Relaxed surfaces of ZrSc4N5 (I4/m)

Miller indices refer to the conventional cell with roughly a = 7.1 Å, c = 4.5 Å. A slab's termination, or an adsorbate's site, needn't be the most stable one. Unless it was free, the lattice is the bulk crystal's, which may come from another functional.

A (001) slab (20 N, 16 Sc and 4 Zr atoms), relaxed in RPBE:
40
Lattice="7.2047 0 0 0 7.2047 0 0 0 21.8337" pbc="T T F"
N 0 0 7.549
N 2.89 1.463 7.508
N 5.742 2.89 7.508
N 1.463 4.314 7.508
N 4.314 5.742 7.508
Sc 5.037 0.717 7.574
Sc 0.717 2.167 7.574
Zr 3.602 3.602 7.601
Sc 6.488 5.037 7.574
Sc 2.167 6.488 7.574
N 3.602 3.602 9.736
Zr 0 0 9.776
N 5.052 0.714 9.759
Sc 2.883 1.424 9.785
N 0.714 2.153 9.759
Sc 5.781 2.883 9.785
Sc 1.424 4.321 9.785
N 6.49 5.052 9.759
Sc 4.321 5.781 9.785
N 2.153 6.49 9.759
Sc 5.026 0.719 12.049
Sc 0.719 2.179 12.049
Sc 6.486 5.026 12.049
Sc 2.179 6.486 12.049
N 0 0 12.098
N 2.888 1.45 12.075
N 5.755 2.888 12.075
Zr 3.602 3.602 12.058
N 1.45 4.317 12.075
N 4.317 5.755 12.075
Zr 0 0 14.233
N 5.065 0.712 14.326
Sc 2.885 1.435 14.26
N 0.712 2.139 14.326
Sc 5.77 2.885 14.26
N 3.602 3.602 14.285
Sc 1.435 4.319 14.26
N 6.493 5.065 14.326
Sc 4.319 5.77 14.26
N 2.139 6.493 14.326

A (001) slab with H added as an adsorbate (1 H, 20 N, 16 Sc and 4 Zr atoms), relaxed in RPBE with the first 20 atoms held:
41
Lattice="7.2047 0 0 0 7.2047 0 0 0 21.8337" pbc="T T F"
N 0 0 6.299
Sc 5.037 0.717 6.324
N 2.89 1.463 6.258
Sc 0.717 2.167 6.324
N 5.742 2.89 6.258
N 1.463 4.314 6.258
Sc 6.488 5.037 6.324
N 4.314 5.742 6.258
Sc 2.167 6.488 6.324
Zr 3.602 3.602 6.351
Zr 0 0 8.526
N 5.052 0.714 8.509
Sc 2.883 1.424 8.535
N 0.714 2.153 8.509
Sc 5.781 2.883 8.535
N 3.602 3.602 8.486
Sc 1.424 4.321 8.535
N 6.49 5.052 8.509
Sc 4.321 5.781 8.535
N 2.153 6.49 8.509
N 0 0 10.759
Sc 5.061 0.703 10.825
N 2.886 1.451 10.827
Sc 0.703 2.144 10.825
N 5.754 2.886 10.827
Zr 3.602 3.602 10.809
N 1.451 4.319 10.827
Sc 6.501 5.061 10.825
N 4.319 5.754 10.827
Sc 2.144 6.501 10.825
N 5.059 0.712 13.05
Sc 2.891 1.433 13.022
N 0.712 2.145 13.05
Sc 5.771 2.892 13.022
N 3.603 3.602 13.022
Sc 1.433 4.314 13.022
N 6.493 5.059 13.05
Sc 4.314 5.771 13.022
N 2.145 6.493 13.05
Zr 0 0 13.304
H 0 0 15.234

A (001) slab with H added as an adsorbate (1 H, 20 N, 16 Sc and 4 Zr atoms), relaxed in RPBE with the first 20 atoms held:
41
Lattice="7.2047 0 0 0 7.2047 0 0 0 21.8337" pbc="T T F"
N 0 0 6.299
Sc 5.037 0.717 6.324
N 2.89 1.463 6.258
Sc 0.717 2.167 6.324
N 5.742 2.89 6.258
N 1.463 4.314 6.258
Sc 6.488 5.037 6.324
N 4.314 5.742 6.258
Sc 2.167 6.488 6.324
Zr 3.602 3.602 6.351
Zr 0 0 8.526
N 5.052 0.714 8.509
Sc 2.883 1.424 8.535
N 0.714 2.153 8.509
Sc 5.781 2.883 8.535
N 3.602 3.602 8.486
Sc 1.424 4.321 8.535
N 6.49 5.052 8.509
Sc 4.321 5.781 8.535
N 2.153 6.49 8.509
Sc 5.033 0.718 10.778
N 2.876 1.448 10.833
Sc 0.719 2.182 10.765
N 5.77 2.882 10.834
Zr 3.599 3.604 10.778
N 1.446 4.311 10.827
Sc 6.483 5.019 10.774
N 4.317 5.757 10.813
Sc 2.18 6.493 10.778
N -0.001 0.005 10.854
Sc 2.953 1.405 12.985
Sc 5.702 2.916 12.985
N 3.61 3.599 13.044
Sc 1.481 4.383 12.977
Sc 4.311 5.766 12.983
Zr 7.167 7.125 12.962
N 5.055 0.708 13.079
N 6.49 5.07 13.085
N 2.14 6.479 13.074
N 0.726 2.156 13.256
H 0.748 2.261 14.288

A (310) slab (20 N, 16 Sc and 4 Zr atoms), relaxed in RPBE:
40
Lattice="4.5558 0 0 2.2779 11.3917 0 0 0 21.8655" pbc="T T F"
N 4.556 0.031 7.527
N 2.278 2.278 7.528
N 4.556 4.527 7.524
N 2.278 6.835 7.533
Zr 4.556 2.282 7.618
Sc 2.278 4.587 7.602
Sc 4.556 6.831 7.58
Sc 2.278 9.097 7.578
N 4.556 9.115 7.554
Sc 4.556 11.378 7.597
N 4.556 2.278 9.743
Sc 2.278 2.276 9.814
N 2.278 4.561 9.783
Sc 4.556 4.584 9.794
Sc 2.278 6.829 9.783
N 4.556 6.841 9.771
N 2.278 9.115 9.774
Zr 4.556 9.107 9.798
Sc 2.278 11.382 9.807
N 4.556 11.382 9.781
N 0 0.001 12.123
Sc 2.278 0.002 12.052
N 2.278 2.288 12.085
Sc 4.556 2.288 12.059
Zr 2.278 4.563 12.067
N 4.556 4.555 12.091
N 2.278 6.828 12.094
Sc 4.556 6.841 12.083
Sc 2.278 9.086 12.072
N 4.556 9.109 12.083
Zr 2.278 11.388 14.247
N 2.278 0.001 14.338
N 4.556 2.247 14.339
Sc 2.278 2.292 14.268
N 2.278 4.555 14.312
Sc 4.556 4.573 14.288
Sc 2.278 6.839 14.286
N 4.556 6.835 14.333
N 2.278 9.143 14.341
Sc 4.556 9.083 14.263

A (310) slab with H added as an adsorbate (1 H, 40 N, 32 Sc and 8 Zr atoms), relaxed in RPBE with the first 40 atoms held:
81
Lattice="9.1116 0 0 2.2779 11.3917 0 0 0 21.8655" pbc="T T F"
N 4.556 0.031 6.277
N 9.112 0.031 6.277
N 2.278 2.278 6.278
N 6.834 2.278 6.278
N 4.556 4.527 6.274
N 9.112 4.527 6.274
N 2.278 6.835 6.283
Sc 4.556 6.831 6.33
N 6.834 6.835 6.283
Sc 9.112 6.831 6.33
Sc 2.278 9.097 6.328
N 4.556 9.115 6.304
Sc 6.834 9.097 6.328
N 9.112 9.115 6.304
Sc 4.556 11.378 6.347
Sc 9.112 11.378 6.347
Zr 4.556 2.282 6.368
Zr 9.112 2.282 6.368
Sc 2.278 4.587 6.352
Sc 6.834 4.587 6.352
N 4.556 2.278 8.493
N 9.112 2.278 8.493
N 2.278 4.561 8.533
Sc 4.556 4.584 8.544
N 6.834 4.561 8.533
Sc 9.112 4.584 8.544
Sc 2.278 6.829 8.533
N 4.556 6.841 8.521
Sc 6.834 6.829 8.533
N 9.112 6.841 8.521
N 2.278 9.115 8.524
Zr 4.556 9.107 8.548
N 6.834 9.115 8.524
Zr 9.112 9.107 8.548
N 4.556 11.382 8.531
N 9.112 11.382 8.531
Sc 2.278 2.276 8.564
Sc 6.834 2.276 8.564
Sc 2.278 11.382 8.557
Sc 6.834 11.382 8.557
Sc 2.278 0.015 10.785
Sc 6.834 0.008 10.787
N 2.277 2.285 10.83
Sc 4.557 2.28 10.787
N 6.834 2.287 10.829
Sc 9.111 2.285 10.792
Zr 2.276 4.557 10.811
Zr 6.835 4.558 10.811
N 9.112 4.553 10.835
Sc 4.556 6.842 10.801
Sc 9.112 6.841 10.806
Sc 2.277 9.09 10.817
N 4.556 9.101 10.847
Sc 6.835 9.091 10.817
N 9.112 9.112 10.829
N 4.557 0.003 10.866
N 9.111 0.002 10.865
N 4.556 4.563 10.853
N 2.287 6.83 10.861
N 6.825 6.83 10.861
Zr 4.567 0.006 12.986
Zr 9.101 0.005 12.985
Sc 2.267 2.281 13.007
Sc 6.845 2.286 13.006
Sc 4.555 4.47 13.02
Sc 9.112 4.536 13.025
Sc 2.19 6.837 13.02
Sc 6.921 6.837 13.02
Sc 9.112 9.114 13
Sc 4.556 9.176 12.993
N 6.834 0.003 13.087
N 4.557 2.258 13.092
N 9.111 2.25 13.088
N 2.273 4.551 13.069
N 6.839 4.552 13.068
N 9.112 6.836 13.085
N 2.274 9.147 13.095
N 6.838 9.149 13.096
N 4.556 11.389 13.09
N 4.557 6.835 13.24
H 4.554 6.84 14.278

A (310) slab with H added as an adsorbate (1 H, 40 N, 32 Sc and 8 Zr atoms), relaxed in RPBE with the first 40 atoms held:
81
Lattice="9.1116 0 0 2.2779 11.3917 0 0 0 21.8655" pbc="T T F"
N 4.556 0.031 6.277
N 9.112 0.031 6.277
N 2.278 2.278 6.278
N 6.834 2.278 6.278
N 4.556 4.527 6.274
N 9.112 4.527 6.274
N 2.278 6.835 6.283
Sc 4.556 6.831 6.33
N 6.834 6.835 6.283
Sc 9.112 6.831 6.33
Sc 2.278 9.097 6.328
N 4.556 9.115 6.304
Sc 6.834 9.097 6.328
N 9.112 9.115 6.304
Sc 4.556 11.378 6.347
Sc 9.112 11.378 6.347
Zr 4.556 2.282 6.368
Zr 9.112 2.282 6.368
Sc 2.278 4.587 6.352
Sc 6.834 4.587 6.352
N 4.556 2.278 8.493
N 9.112 2.278 8.493
N 2.278 4.561 8.533
Sc 4.556 4.584 8.544
N 6.834 4.561 8.533
Sc 9.112 4.584 8.544
Sc 2.278 6.829 8.533
N 4.556 6.841 8.521
Sc 6.834 6.829 8.533
N 9.112 6.841 8.521
N 2.278 9.115 8.524
Zr 4.556 9.107 8.548
N 6.834 9.115 8.524
Zr 9.112 9.107 8.548
N 4.556 11.382 8.531
N 9.112 11.382 8.531
Sc 2.278 2.276 8.564
Sc 6.834 2.276 8.564
Sc 2.278 11.382 8.557
Sc 6.834 11.382 8.557
N 0 0.004 10.805
Sc 2.232 0.005 10.821
Sc 6.879 0.004 10.821
Sc 9.112 2.242 10.835
N 2.275 2.288 10.838
Sc 4.556 2.28 10.81
N 6.836 2.289 10.838
Zr 2.274 4.559 10.816
N 4.556 4.554 10.839
Zr 6.838 4.559 10.817
N 9.112 4.556 10.837
N 2.278 6.823 10.841
Sc 4.552 6.845 10.834
N 6.834 6.826 10.842
Sc 9.116 6.846 10.833
Sc 2.278 9.134 10.843
N 4.553 9.112 10.829
Sc 6.834 9.093 10.823
N 9.114 9.113 10.829
N 4.556 0.002 10.872
Sc 2.277 2.288 13.032
Sc 6.835 2.288 13.032
N 2.278 4.553 13.048
Sc 4.554 4.571 13.036
N 6.834 4.555 13.048
Sc 9.113 4.563 13.035
Sc 2.276 6.849 13.03
Sc 6.836 6.841 13.033
Sc 4.555 9.086 13.026
Sc 9.113 9.086 13.026
Zr 6.833 11.39 12.988
N 2.289 0 13.072
N 6.824 0.001 13.073
N 4.556 2.248 13.077
N 9.112 2.259 13.066
N 4.556 6.836 13.071
N 9.112 6.839 13.071
N 2.278 9.133 13.065
N 6.834 9.141 13.074
Zr 2.277 11.389 13.288
H 0.004 0.008 15.237
